Relaxed structures from a DFT study of these cases:
- the reaction Sn(CH3COO)2* + CH3COOH(g) → Sn(CH3COO)3* + H* (on O) at a top Sn atom (originally bonded to 5 O) on bare rutile SnO2(110)
- a top Sn atom (originally bonded to 5 O) carrying 2 CH3COO (the surface has 2 H on its O atoms) on bare rutile SnO2(110)
- a top Sn atom (originally bonded to 5 O) carrying 3 CH3COO (the surface has 3 H on its O atoms) on bare rutile SnO2(110)

They can include metastable forms and reference structures, such as a clean host or a free molecule. Learned potentials proposed many of the starting structures, and made any amorphous part.

A slab (C6H12O102Sn48), relaxed in r2SCAN+rVV10 with the first 72 atoms held:
168
Lattice="11.7086 0 0 4.0184 10.9974 0 0 0 32.5" pbc="T T F"
O 7.163 0.916 6
O 9.784 2.749 6
O 12.405 4.582 6
O 3.318 6.415 6
O 5.939 8.248 6
O 8.56 10.081 6
Sn 5.852 0 7.164
Sn 8.473 1.833 7.164
Sn 11.095 3.666 7.164
Sn 13.716 5.498 7.164
Sn 4.628 7.331 7.164
Sn 7.25 9.164 7.164
O 9.682 0.104 7.285
O 4.644 1.728 7.286
O 12.303 1.937 7.285
O 7.265 3.561 7.286
O 3.216 3.77 7.285
O 9.886 5.394 7.286
O 5.837 5.603 7.285
O 12.507 7.226 7.286
O 8.458 7.436 7.285
O 3.42 9.059 7.286
O 11.079 9.269 7.285
O 6.041 10.892 7.286
Sn 11.706 0 7.57
Sn 2.619 1.833 7.57
Sn 5.24 3.666 7.57
Sn 7.861 5.498 7.57
Sn 10.482 7.331 7.57
Sn 13.104 9.164 7.57
O 7.163 0.916 8.616
O 9.784 2.749 8.616
O 12.405 4.582 8.616
O 3.318 6.415 8.616
O 5.939 8.248 8.616
O 8.56 10.08 8.616
O 11.706 0 9.556
O 2.619 1.833 9.556
O 5.24 3.666 9.556
O 7.861 5.499 9.556
O 10.482 7.332 9.556
O 13.103 9.165 9.556
Sn 7.163 0.916 10.634
Sn 9.784 2.749 10.634
Sn 12.405 4.582 10.634
Sn 3.317 6.415 10.634
Sn 5.939 8.248 10.634
Sn 8.56 10.081 10.634
O 9.226 0.756 10.745
O 5.099 1.077 10.744
O 11.847 2.589 10.745
O 7.72 2.91 10.744
O 2.76 4.421 10.745
O 10.341 4.743 10.744
O 5.381 6.254 10.745
O 12.962 6.576 10.744
O 8.002 8.087 10.745
O 3.875 8.409 10.744
O 10.623 9.92 10.745
O 6.496 10.242 10.744
Sn 1.308 0.916 10.898
Sn 3.929 2.749 10.898
Sn 6.551 4.582 10.898
Sn 9.172 6.415 10.898
Sn 11.793 8.248 10.898
Sn 14.414 10.081 10.898
O 11.706 0 12.166
O 2.619 1.833 12.166
O 5.24 3.666 12.166
O 7.861 5.498 12.166
O 10.482 7.331 12.166
O 13.104 9.164 12.166
O 7.171 0.939 12.722
O 9.765 2.778 12.737
O 12.403 4.585 12.738
O 3.306 6.427 12.736
O 5.924 8.231 12.721
O 8.555 10.091 12.712
Sn 5.853 0.012 13.973
Sn 8.485 1.847 14.035
Sn 11.079 3.665 14.03
Sn 13.718 5.51 14.024
Sn 4.61 7.327 14.037
Sn 7.239 9.168 13.972
O 9.648 0.167 14.117
O 12.265 2.004 14.121
O 5.788 5.649 14.143
O 8.42 7.498 14.118
O 11.039 9.331 14.12
O 6.072 10.836 14.129
O 4.681 1.684 14.159
Sn 2.608 1.832 14.233
O 7.288 3.511 14.173
Sn 5.227 3.672 14.249
O 3.17 3.822 14.156
O 9.926 5.365 14.182
Sn 7.855 5.504 14.211
O 12.526 7.182 14.186
Sn 10.467 7.361 14.237
O 3.459 9.014 14.154
Sn 13.107 9.178 14.225
Sn 11.702 0.015 14.256
O 7.17 0.882 15.314
O 5.98 8.221 15.312
O 8.569 10.073 15.311
O 9.799 2.745 15.393
O 12.409 4.576 15.354
O 3.317 6.382 15.384
H 11.97 5.178 15.985
O 2.605 1.785 16.237
O 7.833 5.537 16.215
O 13.094 9.222 16.232
O 11.692 0.069 16.271
O 5.196 3.687 16.307
O 10.425 7.436 16.29
Sn 7.208 0.904 17.295
Sn 5.935 8.214 17.297
Sn 8.554 10.091 17.297
O 10.499 4.792 17.412
Sn 3.234 6.391 17.435
O 12.862 6.426 17.446
O 3.919 8.373 17.386
O 5.177 1.04 17.529
Sn 9.849 2.817 17.454
O 7.712 2.873 17.459
O 6.529 10.153 17.549
O 9.203 0.813 17.587
Sn 3.859 2.72 17.605
Sn 6.577 4.597 17.623
O 5.354 6.276 17.579
Sn 9.176 6.357 17.593
O 7.997 8.117 17.619
Sn 11.867 8.239 17.592
O 10.589 9.948 17.635
Sn 1.283 0.93 17.734
O 11.877 2.697 17.736
O 2.692 4.426 17.744
Sn 14.443 10.083 17.698
Sn 12.435 4.566 18.585
O 2.789 1.616 18.84
O 7.903 5.456 18.836
O 13.134 9.094 18.846
O 5.28 3.578 18.903
O 10.452 7.389 18.912
O 4.058 10.92 18.906
O 9.583 2.921 19.539
O 3.314 6.716 19.492
H 4.783 3.954 19.667
H 10.787 6.87 19.661
O 10.757 4.78 20.021
O 12.938 6.1 20.085
O 12.925 3.385 20.212
C 9.877 3.913 20.278
C 14.038 6.679 20.296
O 3.323 4.027 20.658
C 2.349 3.291 20.839
H 8.339 4.828 21.349
H 14.273 8.471 21.359
H 1.821 1.34 21.536
C 9.1 4.069 21.545
C 14.225 7.405 21.588
H 8.607 3.138 21.811
C 2.35 2.22 21.896
H 3.469 7.109 22.027
H 3.372 1.974 22.175
H 9.748 4.419 22.346
H 13.406 7.204 22.271
H 1.823 2.598 22.775

A slab (C6H12O102Sn48), relaxed in r2SCAN+rVV10 with the first 72 atoms held:
168
Lattice="11.7086 0 0 4.0184 10.9974 0 0 0 32.5" pbc="T T F"
O 7.163 0.916 6
O 9.784 2.749 6
O 12.405 4.582 6
O 3.318 6.415 6
O 5.939 8.248 6
O 8.56 10.081 6
Sn 5.852 0 7.164
Sn 8.473 1.833 7.164
Sn 11.095 3.666 7.164
Sn 13.716 5.498 7.164
Sn 4.628 7.331 7.164
Sn 7.25 9.164 7.164
O 9.682 0.104 7.285
O 4.644 1.728 7.286
O 12.303 1.937 7.285
O 7.265 3.561 7.286
O 3.216 3.77 7.285
O 9.886 5.394 7.286
O 5.837 5.603 7.285
O 12.507 7.226 7.286
O 8.458 7.436 7.285
O 3.42 9.059 7.286
O 11.079 9.269 7.285
O 6.041 10.892 7.286
Sn 11.706 0 7.57
Sn 2.619 1.833 7.57
Sn 5.24 3.666 7.57
Sn 7.861 5.498 7.57
Sn 10.482 7.331 7.57
Sn 13.104 9.164 7.57
O 7.163 0.916 8.616
O 9.784 2.749 8.616
O 12.405 4.582 8.616
O 3.318 6.415 8.616
O 5.939 8.248 8.616
O 8.56 10.08 8.616
O 11.706 0 9.556
O 2.619 1.833 9.556
O 5.24 3.666 9.556
O 7.861 5.499 9.556
O 10.482 7.332 9.556
O 13.103 9.165 9.556
Sn 7.163 0.916 10.634
Sn 9.784 2.749 10.634
Sn 12.405 4.582 10.634
Sn 3.317 6.415 10.634
Sn 5.939 8.248 10.634
Sn 8.56 10.081 10.634
O 9.226 0.756 10.745
O 5.099 1.077 10.744
O 11.847 2.589 10.745
O 7.72 2.91 10.744
O 2.76 4.421 10.745
O 10.341 4.743 10.744
O 5.381 6.254 10.745
O 12.962 6.576 10.744
O 8.002 8.087 10.745
O 3.875 8.409 10.744
O 10.623 9.92 10.745
O 6.496 10.242 10.744
Sn 1.308 0.916 10.898
Sn 3.929 2.749 10.898
Sn 6.551 4.582 10.898
Sn 9.172 6.415 10.898
Sn 11.793 8.248 10.898
Sn 14.414 10.081 10.898
O 11.706 0 12.166
O 2.619 1.833 12.166
O 5.24 3.666 12.166
O 7.861 5.498 12.166
O 10.482 7.331 12.166
O 13.104 9.164 12.166
O 7.168 0.941 12.722
O 9.764 2.781 12.736
O 12.386 4.609 12.742
O 3.304 6.428 12.736
O 5.922 8.236 12.721
O 8.551 10.097 12.712
Sn 5.855 0.009 13.974
Sn 8.484 1.849 14.034
Sn 11.077 3.666 14.031
Sn 13.719 5.509 14.028
Sn 4.608 7.329 14.034
Sn 7.24 9.165 13.973
O 9.643 0.168 14.11
O 12.263 1.997 14.106
O 3.179 3.821 14.139
O 5.789 5.653 14.136
O 8.423 7.497 14.113
O 11.038 9.327 14.115
O 6.072 10.835 14.14
O 4.684 1.683 14.167
Sn 2.615 1.822 14.214
O 7.287 3.515 14.177
Sn 5.229 3.676 14.249
O 9.933 5.364 14.193
Sn 7.856 5.508 14.212
O 12.525 7.172 14.2
O 3.455 9.016 14.157
Sn 13.103 9.177 14.227
Sn 11.697 0.017 14.254
Sn 10.473 7.352 14.254
O 7.166 0.889 15.313
O 5.973 8.227 15.311
O 8.563 10.08 15.311
O 9.787 2.757 15.39
O 12.446 4.519 15.363
O 3.311 6.395 15.383
H 12.884 3.848 15.918
O 2.544 1.884 16.218
O 7.817 5.565 16.215
O 13.075 9.249 16.232
O 11.674 0.088 16.268
O 5.181 3.715 16.305
O 10.383 7.492 16.304
Sn 7.18 0.943 17.294
Sn 5.907 8.253 17.295
Sn 8.528 10.126 17.297
Sn 3.207 6.43 17.436
O 3.894 8.414 17.398
O 5.143 1.082 17.503
O 7.683 2.909 17.467
Sn 9.821 2.853 17.453
O 10.438 4.826 17.456
O 12.85 6.5 17.48
O 6.499 10.201 17.517
O 9.177 0.853 17.58
Sn 3.833 2.764 17.602
O 11.869 2.762 17.635
Sn 6.55 4.639 17.622
O 5.325 6.314 17.573
Sn 9.143 6.401 17.602
O 7.961 8.16 17.64
Sn 11.838 8.286 17.598
Sn 1.25 0.975 17.724
O 2.633 4.458 17.672
O 10.56 9.994 17.651
Sn 14.415 10.125 17.7
Sn 12.354 4.667 18.533
O 2.77 1.639 18.822
O 7.861 5.502 18.841
O 5.239 3.627 18.901
O 10.423 7.433 18.919
O 13.1 9.156 18.852
O 4.021 10.987 18.905
O 9.598 2.947 19.538
O 3.29 6.727 19.496
H 4.737 3.998 19.665
H 10.741 6.932 19.686
O 10.703 4.843 20.045
O 12.852 3.424 20.116
O 12.906 6.137 20.094
C 9.841 3.956 20.279
C 14.014 6.697 20.303
O 3.246 4.044 20.613
C 2.259 3.322 20.771
H 7.984 4.072 21.274
H 14.273 8.48 21.376
H 1.646 1.397 21.482
C 9.041 4.049 21.539
C 14.218 7.412 21.599
C 2.218 2.254 21.831
H 3.461 7.105 22.03
H 3.229 1.962 22.103
H 9.222 3.152 22.132
H 9.308 4.936 22.106
H 13.4 7.214 22.286
H 1.719 2.663 22.714

A slab (C6H12O102Sn48), relaxed in r2SCAN+rVV10 with the first 72 atoms held:
168
Lattice="11.7086 0 0 4.0184 10.9974 0 0 0 32.5" pbc="T T F"
O 7.163 0.916 6
O 9.784 2.749 6
O 12.405 4.582 6
O 3.318 6.415 6
O 5.939 8.248 6
O 8.56 10.081 6
Sn 5.852 0 7.164
Sn 8.473 1.833 7.164
Sn 11.095 3.666 7.164
Sn 13.716 5.498 7.164
Sn 4.628 7.331 7.164
Sn 7.25 9.164 7.164
O 9.682 0.104 7.285
O 4.644 1.728 7.286
O 12.303 1.937 7.285
O 7.265 3.561 7.286
O 3.216 3.77 7.285
O 9.886 5.394 7.286
O 5.837 5.603 7.285
O 12.507 7.226 7.286
O 8.458 7.436 7.285
O 3.42 9.059 7.286
O 11.079 9.269 7.285
O 6.041 10.892 7.286
Sn 11.706 0 7.57
Sn 2.619 1.833 7.57
Sn 5.24 3.666 7.57
Sn 7.861 5.498 7.57
Sn 10.482 7.331 7.57
Sn 13.104 9.164 7.57
O 7.163 0.916 8.616
O 9.784 2.749 8.616
O 12.405 4.582 8.616
O 3.318 6.415 8.616
O 5.939 8.248 8.616
O 8.56 10.08 8.616
O 11.706 0 9.556
O 2.619 1.833 9.556
O 5.24 3.666 9.556
O 7.861 5.499 9.556
O 10.482 7.332 9.556
O 13.103 9.165 9.556
Sn 7.163 0.916 10.634
Sn 9.784 2.749 10.634
Sn 12.405 4.582 10.634
Sn 3.317 6.415 10.634
Sn 5.939 8.248 10.634
Sn 8.56 10.081 10.634
O 9.226 0.756 10.745
O 5.099 1.077 10.744
O 11.847 2.589 10.745
O 7.72 2.91 10.744
O 2.76 4.421 10.745
O 10.341 4.743 10.744
O 5.381 6.254 10.745
O 12.962 6.576 10.744
O 8.002 8.087 10.745
O 3.875 8.409 10.744
O 10.623 9.92 10.745
O 6.496 10.242 10.744
Sn 1.308 0.916 10.898
Sn 3.929 2.749 10.898
Sn 6.551 4.582 10.898
Sn 9.172 6.415 10.898
Sn 11.793 8.248 10.898
Sn 14.414 10.081 10.898
O 11.706 0 12.166
O 2.619 1.833 12.166
O 5.24 3.666 12.166
O 7.861 5.498 12.166
O 10.482 7.331 12.166
O 13.104 9.164 12.166
O 7.176 0.943 12.726
O 9.784 2.78 12.748
O 3.302 6.414 12.734
O 5.918 8.237 12.725
O 8.549 10.096 12.713
O 12.406 4.578 12.76
Sn 5.857 0.013 13.968
Sn 8.495 1.854 14.043
Sn 4.61 7.32 14.03
Sn 7.236 9.161 13.972
O 9.649 0.172 14.093
Sn 11.085 3.674 14.071
Sn 13.717 5.514 14.052
O 5.795 5.649 14.117
O 8.412 7.498 14.108
O 3.454 9.006 14.143
O 11.032 9.334 14.121
O 6.07 10.833 14.128
Sn 11.696 0.005 14.227
O 4.683 1.682 14.159
Sn 2.614 1.825 14.221
O 12.274 1.996 14.164
O 7.295 3.511 14.165
Sn 5.236 3.676 14.232
O 3.175 3.808 14.182
O 9.918 5.364 14.192
Sn 7.853 5.505 14.221
O 12.526 7.194 14.172
Sn 10.467 7.353 14.242
Sn 13.103 9.183 14.221
O 7.146 0.907 15.328
O 5.963 8.236 15.337
O 8.556 10.08 15.307
O 9.804 2.735 15.411
O 12.431 4.572 15.378
O 3.368 6.357 15.373
O 2.659 1.697 16.246
H 12.175 5.104 16.167
O 7.773 5.557 16.225
O 13.07 9.323 16.215
O 15.704 10.983 16.237
O 5.247 3.667 16.282
O 10.358 7.458 16.28
O 12.938 6.588 17.207
Sn 7.206 0.906 17.309
Sn 5.918 8.183 17.324
Sn 8.574 10.029 17.281
Sn 3.177 6.399 17.433
Sn 3.933 2.698 17.527
Sn 9.843 2.845 17.491
O 7.706 2.863 17.545
Sn 11.868 8.227 17.527
O 3.911 8.376 17.504
Sn 1.255 0.836 17.605
O 9.209 0.825 17.553
O 5.123 0.995 17.615
O 10.35 4.744 17.553
O 5.285 6.26 17.621
Sn 9.157 6.324 17.618
O 7.973 8.106 17.644
O 10.588 9.952 17.623
O 6.548 10.16 17.624
O 11.903 2.625 17.715
O 2.751 4.379 17.717
Sn 6.567 4.604 17.666
Sn 14.399 10.081 17.71
O 2.507 1.936 18.836
O 13.061 9.138 18.845
O 5.26 3.545 18.853
O 7.811 5.541 18.875
O 10.512 7.322 18.901
O 4.035 10.954 18.89
Sn 1.356 3.688 19.078
H 11.009 6.646 19.395
O 9.705 2.608 19.61
O 2.955 6.568 19.562
O 12.635 5.607 19.818
H 5.09 3.453 19.86
C 13.585 6.406 20.18
C 10.559 2.513 20.524
O 11.733 3.014 20.526
O 2.687 3.877 20.667
H 13.011 8.213 21.028
O 4.611 2.915 21.205
C 3.382 2.989 21.312
C 13.337 7.233 21.393
H 10.433 0.688 21.511
H 2.068 1.366 21.612
C 10.182 1.728 21.74
H 9.112 1.792 21.92
H 14.272 7.374 21.931
H 12.573 6.792 22.027
C 2.637 2.065 22.23
H 10.754 2.046 22.607
H 1.916 2.626 22.823
H 3.325 1.514 22.865

A slab (C6H12O102Sn48), relaxed in r2SCAN+rVV10 with the first 72 atoms held:
168
Lattice="11.7086 0 0 4.0184 10.9974 0 0 0 32.5" pbc="T T F"
O 7.163 0.916 6
O 9.784 2.749 6
O 12.405 4.582 6
O 3.318 6.415 6
O 5.939 8.248 6
O 8.56 10.081 6
Sn 5.852 0 7.164
Sn 8.473 1.833 7.164
Sn 11.095 3.666 7.164
Sn 13.716 5.498 7.164
Sn 4.628 7.331 7.164
Sn 7.25 9.164 7.164
O 9.682 0.104 7.285
O 4.644 1.728 7.286
O 12.303 1.937 7.285
O 7.265 3.561 7.286
O 3.216 3.77 7.285
O 9.886 5.394 7.286
O 5.837 5.603 7.285
O 12.507 7.226 7.286
O 8.458 7.436 7.285
O 3.42 9.059 7.286
O 11.079 9.269 7.285
O 6.041 10.892 7.286
Sn 11.706 0 7.57
Sn 2.619 1.833 7.57
Sn 5.24 3.666 7.57
Sn 7.861 5.498 7.57
Sn 10.482 7.331 7.57
Sn 13.104 9.164 7.57
O 7.163 0.916 8.616
O 9.784 2.749 8.616
O 12.405 4.582 8.616
O 3.318 6.415 8.616
O 5.939 8.248 8.616
O 8.56 10.08 8.616
O 11.706 0 9.556
O 2.619 1.833 9.556
O 5.24 3.666 9.556
O 7.861 5.499 9.556
O 10.482 7.332 9.556
O 13.103 9.165 9.556
Sn 7.163 0.916 10.634
Sn 9.784 2.749 10.634
Sn 12.405 4.582 10.634
Sn 3.317 6.415 10.634
Sn 5.939 8.248 10.634
Sn 8.56 10.081 10.634
O 9.226 0.756 10.745
O 5.099 1.077 10.744
O 11.847 2.589 10.745
O 7.72 2.91 10.744
O 2.76 4.421 10.745
O 10.341 4.743 10.744
O 5.381 6.254 10.745
O 12.962 6.576 10.744
O 8.002 8.087 10.745
O 3.875 8.409 10.744
O 10.623 9.92 10.745
O 6.496 10.242 10.744
Sn 1.308 0.916 10.898
Sn 3.929 2.749 10.898
Sn 6.551 4.582 10.898
Sn 9.172 6.415 10.898
Sn 11.793 8.248 10.898
Sn 14.414 10.081 10.898
O 11.706 0 12.166
O 2.619 1.833 12.166
O 5.24 3.666 12.166
O 7.861 5.498 12.166
O 10.482 7.331 12.166
O 13.104 9.164 12.166
O 7.175 0.943 12.726
O 9.784 2.78 12.747
O 3.302 6.415 12.734
O 5.918 8.237 12.725
O 8.549 10.097 12.712
O 12.407 4.578 12.759
Sn 5.857 0.013 13.968
Sn 8.495 1.854 14.043
Sn 4.61 7.32 14.03
Sn 7.236 9.161 13.973
O 9.648 0.172 14.092
Sn 11.084 3.674 14.071
Sn 13.717 5.514 14.053
O 5.795 5.649 14.115
O 8.412 7.498 14.107
O 3.454 9.006 14.143
O 11.032 9.334 14.119
O 6.07 10.833 14.128
Sn 11.696 0.005 14.227
O 4.683 1.682 14.159
Sn 2.614 1.825 14.221
O 12.274 1.996 14.163
O 7.295 3.511 14.165
Sn 5.236 3.676 14.233
O 3.175 3.808 14.181
O 9.917 5.364 14.192
Sn 7.853 5.505 14.222
O 12.526 7.194 14.173
Sn 10.467 7.353 14.242
Sn 13.103 9.183 14.222
O 7.146 0.906 15.328
O 5.963 8.236 15.337
O 8.556 10.08 15.307
O 9.805 2.734 15.41
O 12.431 4.571 15.378
O 3.369 6.357 15.373
O 2.66 1.697 16.246
H 12.172 5.101 16.167
O 7.77 5.56 16.225
O 13.069 9.325 16.215
O 15.704 10.984 16.237
O 5.247 3.668 16.282
O 10.357 7.461 16.28
O 12.939 6.589 17.208
Sn 7.207 0.907 17.31
Sn 5.918 8.184 17.324
Sn 8.575 10.029 17.281
Sn 3.177 6.398 17.434
Sn 3.934 2.698 17.527
Sn 9.844 2.846 17.489
O 7.707 2.863 17.541
O 10.35 4.746 17.542
Sn 11.868 8.228 17.529
O 3.911 8.376 17.504
Sn 1.255 0.837 17.605
O 9.21 0.826 17.554
O 5.124 0.995 17.614
O 5.285 6.261 17.623
Sn 9.158 6.325 17.617
O 7.973 8.106 17.645
O 10.588 9.952 17.624
O 6.548 10.16 17.622
O 11.904 2.626 17.717
O 2.752 4.379 17.719
Sn 6.567 4.604 17.666
Sn 14.399 10.081 17.711
O 2.508 1.935 18.836
O 13.061 9.14 18.846
O 5.261 3.545 18.853
O 7.814 5.538 18.875
O 10.512 7.321 18.901
O 4.036 10.954 18.889
Sn 1.358 3.685 19.081
H 11.009 6.644 19.394
O 9.706 2.618 19.608
O 2.953 6.567 19.564
O 12.634 5.604 19.819
H 5.091 3.45 19.861
C 13.584 6.403 20.182
C 10.557 2.515 20.524
O 11.735 3.004 20.528
O 2.687 3.875 20.671
H 12.986 8.201 21.032
O 4.615 2.913 21.202
C 3.386 2.987 21.313
C 13.333 7.229 21.396
H 10.347 0.687 21.495
H 2.08 1.357 21.614
C 10.163 1.738 21.739
H 9.101 1.862 21.94
H 14.271 7.39 21.924
H 12.584 6.775 22.038
C 2.644 2.061 22.232
H 10.768 2.012 22.599
H 1.92 2.618 22.824
H 3.335 1.513 22.868
